Relaxed surfaces of CdSeAl4As4 (I-4)

Miller indices refer to the conventional cell with roughly a = 9.0 Å, c = 5.7 Å. A slab's termination, or an adsorbate's site, needn't be the most stable one. Unless it was free, the lattice is the bulk crystal's, which may come from another functional.

A (312) slab (24 Al, 24 As, 6 Cd and 6 Se atoms), relaxed in r2SCAN+rVV10 with the first 20 atoms held:
60
Lattice="6.9651 0 0 2.2971 16.4256 0 0 0 24.6792" pbc="T T F"
As 2.253 8.968 11.216
Cd 0 0 11.326
As 6.94 2.602 11.333
Al 2.346 6.564 11.265
Al 6.966 9.792 11.301
Se 6.947 12.319 11.326
As 4.752 15.563 11.304
Al 4.644 3.321 11.385
Al 4.568 13.174 11.351
As 4.58 5.719 11.451
As 3.42 2.403 13.228
Al 3.513 -0.001 13.278
Al 1.168 3.227 13.314
Se 1.149 5.754 13.339
As 5.919 8.997 13.317
Cd 3.464 9.861 13.339
As 3.439 12.463 13.345
Al 5.735 6.609 13.364
Al 8.109 13.181 13.398
As 8.044 15.579 13.464
As 4.621 5.738 6.72
As 7.302 12.34 6.914
As 4.729 15.954 6.987
As 7.035 2.563 7.143
Se 2.401 9.013 7.249
Cd 4.997 13.42 7.558
Al 0.289 0.217 7.736
Al 4.935 3.578 7.672
Al 2.689 6.627 7.737
Al 7.253 10.174 7.776
Cd 5.654 6.466 9.116
Al 8.149 13.108 9.057
As 8.008 15.532 9.177
Al 5.708 16.294 9.155
Se 3.47 2.469 9.331
Al 1.045 3.28 9.255
As 1.198 5.687 9.325
As 5.764 9.09 9.292
Al 3.478 9.902 9.328
As 3.445 12.307 9.367
As 7.001 2.429 15.293
As 4.568 5.755 15.34
Al 6.972 9.901 15.312
As 6.889 12.297 15.287
Al 4.588 13.054 15.43
Se 4.612 15.624 15.385
Al 6.834 0.004 15.507
Al 2.297 6.594 15.546
As 2.228 8.999 15.517
Cd 4.473 3.117 15.587
Al 6.122 6.723 16.829
Al 3.733 10.207 16.885
Al 1.425 3.39 16.977
Al 3.832 0.337 17.065
Cd 8.434 13.404 17.078
Se 5.846 9.068 17.39
As 1.217 5.767 17.561
As 3.828 12.422 17.654
As 8.256 15.918 17.703
As 3.385 2.488 17.958

A (120) slab (24 Al, 24 As, 6 Cd and 6 Se atoms), relaxed in r2SCAN+rVV10:
60
Lattice="5.702 0 0 0 20.0959 0 0 0 24.6345" pbc="T T F"
As 1.545 0.101 6.675
As 1.22 11.875 6.884
As 1.205 16.275 6.851
As 1.386 7.968 7.09
Se 1.429 3.995 7.351
Cd 2.493 14.124 7.489
Al 2.483 18.159 7.578
Al 2.434 10.044 7.7
Al 2.603 1.858 7.798
Al 2.573 6.057 7.907
Al 0.018 16.112 8.925
Cd 0.238 20.061 9.023
Al 0.219 12.118 9.065
Al 0.124 8.037 9.192
As 4.461 14.053 9.222
As 4.27 18.039 9.226
As 4.481 6.038 9.269
Se 4.324 10.049 9.314
As 4.334 2.032 9.418
Al 0.027 3.976 9.409
As 1.585 12.104 11.1
Al 3.029 14.07 11.185
Se 1.509 16.099 11.156
As 1.385 8.147 11.261
Al 3.044 18.141 11.314
As 1.583 20.072 11.343
Al 2.927 1.968 11.412
As 1.424 3.882 11.387
Cd 2.916 6.018 11.428
Al 2.837 10.073 11.402
Al 5.688 8.013 13.233
Cd 0.065 12.069 13.207
As 4.275 14.205 13.247
Al 0.076 16.118 13.223
As 4.434 18.11 13.291
Al 0.193 20.041 13.321
Al 0.178 4.017 13.449
As 4.236 9.939 13.374
Se 4.36 1.987 13.479
As 4.436 5.982 13.534
Al 2.878 14.11 15.226
As 1.483 16.054 15.217
Se 1.473 8.037 15.321
As 1.419 0.048 15.409
As 1.61 4.033 15.412
Al 2.975 10.05 15.443
As 1.63 12.048 15.366
Al 3.07 5.968 15.57
Cd 3.089 18.121 15.611
Al 2.869 1.975 15.709
Al 5.424 12.029 16.728
Al 5.454 16.228 16.836
Al 5.285 8.042 16.935
Cd 5.344 3.962 17.145
Al 5.334 20.023 17.057
Se 4.28 14.091 17.283
As 4.237 10.119 17.544
As 4.056 1.811 17.783
As 4.071 6.211 17.751
As 4.396 17.986 17.959

A (100) slab (12 Al, 12 As, 3 Cd and 3 Se atoms), relaxed in r2SCAN+rVV10:
30
Lattice="5.702 0 0 0 8.9871 0 0 0 28.6977" pbc="T T F"
As 1.464 5.74 7.641
Al 0.004 4.059 8.278
As 4.266 2.296 8.591
Al 0.397 6.996 9.344
Cd 2.872 4.361 9.641
Se 1.479 0.066 9.834
Al 5.531 1.796 10.64
As 4.272 6.348 10.749
As 1.28 3.528 11.613
Al 2.846 8.128 11.677
As 4.178 0.973 12.47
Al 0.009 5.395 12.489
Al 2.726 2.667 13.374
As 1.491 7.067 13.393
Cd 5.698 0 14.349
Se 4.233 4.494 14.349
As 1.491 1.921 15.305
Al 2.726 6.32 15.324
Al 0.009 3.592 16.209
As 4.178 8.015 16.228
Al 2.846 0.859 17.021
As 1.28 5.459 17.085
As 4.272 2.639 17.949
Al 5.531 7.191 18.058
Se 1.479 8.921 18.863
Cd 2.872 4.626 19.056
Al 0.397 1.991 19.354
As 4.266 6.692 20.107
Al 0.004 4.929 20.419
As 1.464 3.248 21.057

A (130) slab (32 Al, 32 As, 8 Cd and 8 Se atoms), relaxed in r2SCAN+rVV10 with the first 30 atoms held:
80
Lattice="11.404 0 0 2.851 14.2099 0 0 0 25.7479" pbc="T T F"
As 7.221 11.681 10.784
As 12.923 11.681 10.784
Al 2.911 13.607 11.163
Al 8.613 13.607 11.163
Se 4.277 1.421 11.453
Se 9.979 1.421 11.453
Al 5.762 3.445 11.743
Al 11.464 3.445 11.743
As 4.37 5.371 12.122
As 10.072 5.371 12.122
Al 5.642 7.395 12.271
Al 11.344 7.395 12.271
As 4.183 9.278 12.561
As 9.885 9.278 12.561
Cd 5.702 11.368 12.874
Cd 11.404 11.368 12.874
As 4.183 13.458 13.187
As 9.885 13.458 13.187
Al 2.791 1.131 13.477
Al 8.493 1.131 13.477
As 1.519 3.155 13.626
As 7.221 3.155 13.626
Al 2.911 5.081 14.005
Al 8.613 5.081 14.005
Se 1.426 7.105 14.295
Se 7.128 7.105 14.295
Al 2.911 9.129 14.585
Al 8.613 9.129 14.585
As 7.221 11.055 14.964
As 12.923 11.055 14.964
As 4.177 1.849 7.229
As 9.482 2.262 7.158
As 4.208 5.998 7.457
As 9.919 6.124 7.485
Cd 11.336 0.71 7.693
Al 5.136 3.823 8.041
Al 10.876 4.016 8.112
Se 4.163 9.818 8.54
Se 9.902 9.92 8.6
Al 5.349 7.604 8.705
Al 11.036 7.736 8.757
As 9.74 13.892 9.005
Al 2.973 1.746 9.199
Al 8.349 1.643 9.257
Al 5.379 11.702 9.341
As 4.438 13.87 9.274
Al 10.985 11.943 9.447
As 1.301 3.53 9.659
As 6.983 3.62 9.665
Cd 2.988 5.58 9.822
Cd 8.683 5.617 9.847
As 7.086 7.678 10.332
As 12.803 7.656 10.343
Al 2.763 9.612 10.616
Al 8.476 9.62 10.608
Al 2.756 13.122 15.127
Al 8.481 13.119 15.144
As 4.249 0.864 15.406
As 9.937 0.856 15.414
Cd 5.842 2.94 15.928
Cd 11.533 2.918 15.899
As 9.836 4.914 16.082
As 4.149 4.989 16.091
Al 10.979 10.818 16.303
Al 5.386 11.017 16.408
Al 11.197 6.897 16.492
As 4.444 8.853 16.469
Al 5.827 6.764 16.554
As 9.742 8.86 16.741
Al 2.504 0.859 17.011
Al 8.176 0.851 17.025
Se 9.904 12.843 17.15
Se 4.157 12.891 17.207
Al 2.32 4.544 17.646
Al 7.989 4.671 17.704
Cd 2.774 7.844 18.052
As 1.356 2.442 18.279
As 7.072 2.488 18.277
As 7.029 6.643 18.523
As 12.329 6.296 18.598

A (130) slab (32 Al, 32 As, 8 Cd and 8 Se atoms), relaxed in r2SCAN+rVV10:
80
Lattice="5.702 0 0 0 28.4199 0 0 0 25.7479" pbc="T T F"
As 3.886 2.332 7.084
As 1.568 15.957 7.373
As 1.519 20.142 7.389
As 4.333 6.223 7.479
Cd 5.675 0.703 7.655
Al 5.239 4.103 8.079
Al 2.458 18.015 8.109
Se 1.41 23.939 8.515
Se 4.267 9.981 8.658
Al 2.6 21.751 8.694
Al 5.391 7.839 8.838
As 4.15 13.943 8.937
Al 2.876 1.784 9.235
Al 0.017 15.836 9.165
As 1.674 28.062 9.163
Al 5.409 12.019 9.477
Al 2.432 25.793 9.636
As 1.341 3.631 9.667
As 4.31 17.78 9.676
Cd 0.24 19.821 9.728
Cd 2.997 5.704 9.752
As 4.324 21.835 10.331
As 1.466 7.732 10.42
Al 0.05 23.738 10.604
Al 2.854 9.7 10.677
As 4.573 25.859 10.651
As 1.617 11.749 10.864
Al 3.018 13.754 11.07
Al 0.15 27.865 11.09
Se 4.318 1.465 11.349
Se 1.472 15.67 11.409
Al 3.058 17.656 11.748
Al 0.141 3.484 11.77
As 4.377 5.383 12.034
As 1.577 19.553 12.019
Al 0.004 7.373 12.332
Al 2.927 21.513 12.297
As 4.266 9.287 12.626
As 1.414 23.4 12.585
Cd 2.936 25.517 12.756
Cd 0.085 11.428 12.992
As 1.415 27.659 13.122
As 4.265 13.545 13.163
Al 2.855 1.153 13.416
Al 0.076 15.433 13.451
As 1.526 3.143 13.714
As 4.428 17.393 13.729
Al 2.992 5.042 13.978
Al 0.207 19.29 14
Se 4.323 21.276 14.339
Se 1.467 7.061 14.399
Al 3.001 9.081 14.657
Al 0.167 23.192 14.678
As 4.468 25.197 14.884
As 1.722 11.087 15.097
Al 2.901 13.207 15.144
Al 0.003 27.246 15.071
As 4.317 0.794 15.328
As 1.473 15.111 15.417
Cd 0.146 2.822 15.996
Cd 3.091 17.125 16.02
As 4.192 4.895 16.081
Al 5.283 11.152 16.112
As 1.459 19.166 16.072
Al 2.558 24.927 16.271
Al 0.025 6.742 16.512
As 4.525 8.884 16.585
Al 2.868 21.11 16.583
As 1.299 23.003 16.811
Al 2.54 0.687 16.91
Al 5.451 15.195 17.054
Se 1.416 26.965 17.09
Se 4.261 13.007 17.233
Al 5.309 18.931 17.639
Al 2.388 4.423 17.669
Cd 2.824 7.823 18.093
As 1.482 2.303 18.269
As 4.37 16.804 18.359
As 4.419 20.989 18.375
As 1.035 6.194 18.664

A (312) slab (36 Al, 36 As, 9 Cd and 9 Se atoms), relaxed in r2SCAN+rVV10 with the first 30 atoms held:
90
Lattice="6.9651 0 0 2.2971 16.4256 0 0 0 30.7175" pbc="T T F"
As 3.42 2.403 13.228
Al 3.513 -0.001 13.278
Al 1.168 3.227 13.314
Se 1.149 5.754 13.339
As 5.919 8.997 13.317
Cd 3.464 9.861 13.339
As 3.439 12.463 13.345
Al 5.735 6.609 13.364
Al 8.109 13.181 13.398
As 8.044 15.579 13.464
As 6.884 12.263 15.241
As 7.086 2.432 15.33
Al 6.977 9.86 15.291
Al 4.632 13.087 15.327
Al 6.902 0.044 15.377
Cd 4.631 3.296 15.351
As 4.606 5.898 15.358
Al 2.31 6.616 15.411
Se 4.613 15.615 15.351
As 2.246 9.014 15.476
Al 1.179 3.295 17.303
As 1.086 5.698 17.254
Al 5.799 6.522 17.34
As 3.585 12.293 17.343
Al 3.477 0.051 17.424
Se 5.78 9.05 17.364
Al 3.401 9.905 17.39
Cd 8.095 13.156 17.364
As 8.07 15.758 17.371
As 3.413 2.449 17.489
As 4.618 5.742 6.676
As 7.31 12.345 6.863
As 4.745 15.97 6.936
As 7.06 2.592 7.121
Se 2.412 9.022 7.211
Cd 5.015 13.437 7.524
Al 0.314 0.244 7.7
Al 4.953 3.597 7.651
Al 2.704 6.639 7.722
Al 7.268 10.186 7.747
Al 8.161 13.116 9.001
Cd 5.678 6.483 9.053
As 8.024 15.541 9.12
Al 5.733 16.328 9.094
Al 1.078 3.307 9.228
Se 3.495 2.489 9.316
As 1.215 5.713 9.321
As 5.781 9.101 9.266
Al 3.498 9.916 9.281
As 3.457 12.322 9.327
As 2.286 9.012 11.181
As 4.783 15.587 11.24
As 6.962 2.596 11.289
Al 2.338 6.599 11.278
Al 6.97 9.798 11.288
Se 6.971 12.329 11.255
Al 4.564 13.184 11.32
Cd 9.251 16.384 11.291
Al 4.661 3.332 11.399
As 4.597 5.749 11.385
Al 4.654 13.151 19.336
As 4.569 15.576 19.338
Se 6.976 2.493 19.448
Al 4.573 3.311 19.417
As 4.776 5.719 19.39
Cd 2.312 6.619 19.371
As 2.318 9.232 19.447
Al 9.25 16.364 19.366
Al 6.963 9.938 19.46
As 6.918 12.347 19.566
As 5.75 9.031 21.342
As 3.426 2.496 21.422
Al 5.833 6.632 21.374
As 8.152 15.598 21.377
Al 3.46 9.806 21.534
Se 3.473 12.368 21.464
Al 1.162 3.343 21.632
As 1.096 5.747 21.563
Al 7.996 13.18 21.617
Cd 5.63 16.291 21.692
Al 4.986 3.467 22.901
Al 2.596 6.947 22.949
Al 0.285 0.145 23.053
Cd 7.294 10.138 23.138
Al 4.988 13.507 23.147
Se 4.711 5.814 23.458
As 7.045 2.52 23.648
As 2.684 9.157 23.742
As 7.106 12.643 23.797
As 4.528 15.65 24.051

A (120) slab (36 Al, 36 As, 9 Cd and 9 Se atoms), relaxed in r2SCAN+rVV10 with the first 30 atoms held:
90
Lattice="5.702 0 0 0 20.0959 0 0 0 30.6633" pbc="T T F"
As 4.37 18.101 13.219
Se 4.277 2.01 13.322
Al 0.06 4.054 13.323
Al 5.642 8.039 13.287
As 4.183 9.945 13.307
Cd 0 12.058 13.322
As 4.183 14.17 13.337
Al 0.06 20.061 13.321
As 4.37 6.014 13.425
Al 5.642 16.076 13.357
As 1.519 4.034 15.228
As 1.332 0.103 15.346
Al 2.911 5.994 15.331
Se 1.426 8.038 15.332
Al 2.911 10.083 15.333
Al 2.791 14.068 15.297
As 1.332 15.973 15.317
Cd 2.851 18.086 15.332
Al 2.791 2.009 15.367
As 1.519 12.043 15.435
As 4.37 10.063 17.238
Al 5.642 0.001 17.306
As 4.183 1.906 17.326
Cd 0 4.019 17.341
Al 0.06 12.022 17.34
Se 4.277 14.067 17.341
Al 0.06 16.112 17.342
As 4.183 6.132 17.356
Al 5.642 8.037 17.376
As 4.37 18.072 17.445
As 1.417 0.069 6.647
As 1.12 11.911 6.913
As 1.089 16.245 6.89
As 1.281 8.002 7.074
Se 1.341 4.003 7.259
Cd 2.427 14.132 7.549
Al 2.375 18.138 7.561
Al 2.496 1.85 7.708
Al 2.34 10.071 7.689
Al 2.468 6.075 7.841
Al 5.631 16.102 8.984
Cd 0.141 20.042 9.015
Al 0.144 12.139 9.11
As 4.392 6.05 9.177
Al 0.035 8.057 9.188
As 4.161 18.03 9.203
As 4.235 2.03 9.319
Al 5.624 3.983 9.302
Se 4.235 10.063 9.29
As 4.368 14.057 9.301
As 1.481 12.107 11.157
Se 1.398 16.084 11.243
Al 2.786 1.965 11.273
As 1.323 3.902 11.277
Cd 2.828 6.041 11.325
As 1.293 8.16 11.265
Al 2.931 14.061 11.266
Al 2.929 18.113 11.283
As 1.472 20.059 11.344
Al 2.758 10.083 11.365
Al 2.758 5.994 19.299
Cd 2.828 10.035 19.339
As 1.472 16.114 19.319
Al 2.931 2.015 19.398
As 1.293 7.917 19.399
As 1.323 12.175 19.387
Al 2.786 14.111 19.39
Al 2.929 18.059 19.381
Se 1.398 20.089 19.421
As 1.481 3.97 19.506
As 4.235 14.047 21.345
As 4.368 2.02 21.362
Se 4.235 6.013 21.373
Al 5.624 12.094 21.361
Al 0.035 8.02 21.475
As 4.392 10.027 21.486
As 4.161 18.142 21.46
Al 0.144 3.938 21.553
Cd 0.141 16.131 21.648
Al 5.631 20.07 21.68
Al 2.468 10.002 22.823
Al 2.34 6.006 22.975
Al 2.496 14.227 22.955
Cd 2.427 1.945 23.115
Al 2.375 18.035 23.103
Se 1.341 12.073 23.405
As 1.281 8.075 23.59
As 1.12 4.166 23.75
As 1.089 19.928 23.774
As 1.417 16.007 24.017
